Relaxed structures: Fm-3m CsF(100) on P4mm PbTiO3(210)

2 cells of CsF(100) on 1 of PbTiO3(210), with [011] along [001]; the film is strained by +3.5% and −1.8% in the plane and −0.2% along its normal. The learned potential PET-MAD placed the film on the substrate, for up to three pairs of terminations. DFT then relaxed up to 6 Å on each side of the interface, with the rest of the substrate held and the rest of the film rigid, and the same atoms of each slab alone.

The interface (14 Cs, 14 F, 33 O, 11 Pb and 11 Ti atoms), relaxed in r2SCAN+rVV10:
83
Lattice="4.1329 0 0 0 8.7102 0 0 0 53.76" pbc="T T F"
O 2.487 1.316 7.456
Pb 0.225 5.2 7.862
O 0.367 2.899 8.502
O 2.536 7.063 8.466
Pb 3.989 0.124 8.65
Ti 2.187 2.605 8.621
O 2.481 4.507 8.968
O 0.429 6.029 10.04
Ti 2.269 6.264 10.076
O 2.516 1.748 10.205
O 2.512 7.815 11.11
Pb 0.052 3.524 11.189
Ti 2.203 0.833 11.913
O 2.556 5.167 11.877
O 0.447 0.874 11.957
O 2.542 2.613 12.778
Pb 0.016 6.968 12.778
O 2.542 0 13.649
O 0.443 4.355 13.649
Ti 2.231 4.355 13.649
Pb 0.016 1.742 14.52
O 2.542 6.097 14.52
O 2.542 3.484 15.391
O 0.443 7.839 15.391
Ti 2.231 7.839 15.391
O 2.542 0.871 16.262
Pb 0.016 5.226 16.262
O 0.443 2.613 17.133
Ti 2.231 2.613 17.133
O 2.542 6.968 17.133
Pb 0.016 0 18.004
O 2.542 4.355 18.004
O 2.542 1.742 18.875
O 0.443 6.097 18.875
Ti 2.231 6.097 18.875
Pb 0.016 3.484 19.746
O 2.542 7.839 19.746
O 0.443 0.871 20.617
Ti 2.231 0.871 20.617
O 2.542 5.226 20.617
O 2.548 2.629 21.514
Pb 0.007 7.01 21.498
O 2.551 0.052 22.339
Ti 2.238 4.358 22.334
O 0.456 4.374 22.416
O 2.581 6.099 23.148
Pb 0.059 1.573 23.19
O 0.416 7.798 24.058
O 2.528 3.601 24.209
Ti 2.242 7.753 24.242
Pb 0.065 5.342 24.807
O 2.47 0.84 25.036
Ti 2.217 2.498 25.689
O 2.441 6.776 25.701
O 0.469 2.679 25.826
Cs 0.306 8.426 27.503
F 2.525 2.608 27.584
Cs 0.421 4.657 28.524
F 2.465 6.641 28.71
F 0.353 0.259 31.431
Cs 2.426 2.297 31.373
F 0.353 4.45 31.38
Cs 2.414 6.804 31.464
Cs 0.386 0.169 34.37
F 2.452 2.347 34.37
Cs 0.386 4.524 34.37
F 2.452 6.702 34.37
F 0.386 0.169 37.34
Cs 2.452 2.347 37.34
F 0.386 4.524 37.34
Cs 2.452 6.702 37.34
Cs 0.386 0.169 40.31
F 2.452 2.347 40.31
Cs 0.386 4.524 40.31
F 2.452 6.702 40.31
F 0.382 0.173 43.344
Cs 2.461 2.355 43.287
F 0.382 4.529 43.344
Cs 2.461 6.71 43.287
F 2.449 2.345 46.18
F 2.449 6.7 46.18
Cs 0.385 0.17 46.282
Cs 0.385 4.525 46.282

The strained slab of Fm-3m CsF(100) alone (14 Cs and 14 F atoms), relaxed in r2SCAN+rVV10:
28
Lattice="4.1329 0 0 0 8.7102 0 0 0 32" pbc="T T F"
Cs 0.417 4.534 7.045
Cs 0.407 0.176 7.051
F 2.475 2.355 7.148
F 2.475 6.708 7.156
F 0.408 0.155 9.987
F 0.412 4.507 9.983
Cs 2.485 2.327 10.052
Cs 2.476 6.678 10.063
Cs 0.418 0.16 13.042
F 2.484 2.338 13.042
Cs 0.418 4.516 13.042
F 2.484 6.693 13.042
F 0.418 0.16 16.013
Cs 2.484 2.338 16.013
F 0.418 4.516 16.013
Cs 2.484 6.693 16.013
Cs 0.418 0.16 18.983
F 2.484 2.338 18.983
Cs 0.418 4.516 18.983
F 2.484 6.693 18.983
F 0.414 0.165 22.017
Cs 2.493 2.347 21.96
F 0.414 4.52 22.017
Cs 2.493 6.702 21.96
F 2.481 2.336 24.853
F 2.481 6.691 24.853
Cs 0.416 0.161 24.955
Cs 0.416 4.516 24.955

The interface (14 Cs, 14 F, 33 O, 11 Pb and 11 Ti atoms), relaxed in r2SCAN+rVV10:
83
Lattice="4.1329 0 0 0 8.7102 0 0 0 53.76" pbc="T T F"
O 0.549 2.516 7.426
O 2.388 7.176 7.818
Ti 2.258 2.722 7.883
Pb 0.102 8.415 8.47
O 2.443 4.346 8.557
O 2.506 1.66 9.304
Ti 2.212 6.16 9.262
O 0.398 6.185 9.462
Pb 0.036 3.622 10.414
O 2.563 7.834 10.357
O 0.466 0.871 11.119
Ti 2.231 0.823 11.16
O 2.557 5.187 11.178
O 2.568 2.607 11.995
Pb 0.001 6.95 11.987
O 2.542 0 12.898
O 0.443 4.355 12.898
Ti 2.231 4.355 12.898
Pb 0.016 1.742 13.769
O 2.542 6.097 13.769
O 2.542 3.484 14.64
O 0.443 7.839 14.64
Ti 2.231 7.839 14.64
O 2.542 0.871 15.511
Pb 0.016 5.226 15.511
O 0.443 2.613 16.382
Ti 2.231 2.613 16.382
O 2.542 6.968 16.382
Pb 0.016 0 17.253
O 2.542 4.355 17.253
O 2.542 1.742 18.124
O 0.443 6.097 18.124
Ti 2.231 6.097 18.124
Pb 0.016 3.484 18.995
O 2.542 7.839 18.995
O 0.443 0.871 19.866
Ti 2.231 0.871 19.866
O 2.542 5.226 19.866
O 2.541 2.62 20.744
Pb 0.005 6.97 20.723
O 2.56 0.003 21.577
O 0.454 4.351 21.593
Ti 2.213 4.372 21.614
Pb 0.007 1.766 22.416
O 2.561 6.094 22.475
Ti 2.247 7.783 23.34
O 2.53 3.5 23.38
O 0.437 7.904 23.366
O 2.581 0.847 24.195
Pb 3.905 5.242 24.52
O 0.426 2.42 25.114
Ti 2.235 2.66 25.076
O 2.535 7.057 25.052
Pb 0.115 0.057 25.559
O 2.506 4.13 26.057
F 2.457 1.477 26.834
Cs 0.414 3.258 28.098
Cs 2.157 7.431 28.289
F 0.105 5.842 28.885
F 1.395 3.192 31.398
F 1.451 7.766 31.436
Cs 3.497 1.113 31.478
Cs 3.393 5.436 31.475
F 3.509 1.118 34.407
Cs 1.443 3.295 34.407
F 3.509 5.473 34.407
Cs 1.443 7.65 34.407
Cs 3.509 1.118 37.377
F 1.443 3.295 37.377
Cs 3.509 5.473 37.377
F 1.443 7.65 37.377
F 3.509 1.118 40.348
Cs 1.443 3.295 40.348
F 3.509 5.473 40.348
Cs 1.443 7.65 40.348
Cs 3.518 1.126 43.324
Cs 3.518 5.482 43.324
F 1.439 3.3 43.381
F 1.439 7.655 43.381
F 3.506 1.116 46.217
F 3.506 5.471 46.217
Cs 1.441 3.296 46.32
Cs 1.441 7.651 46.32
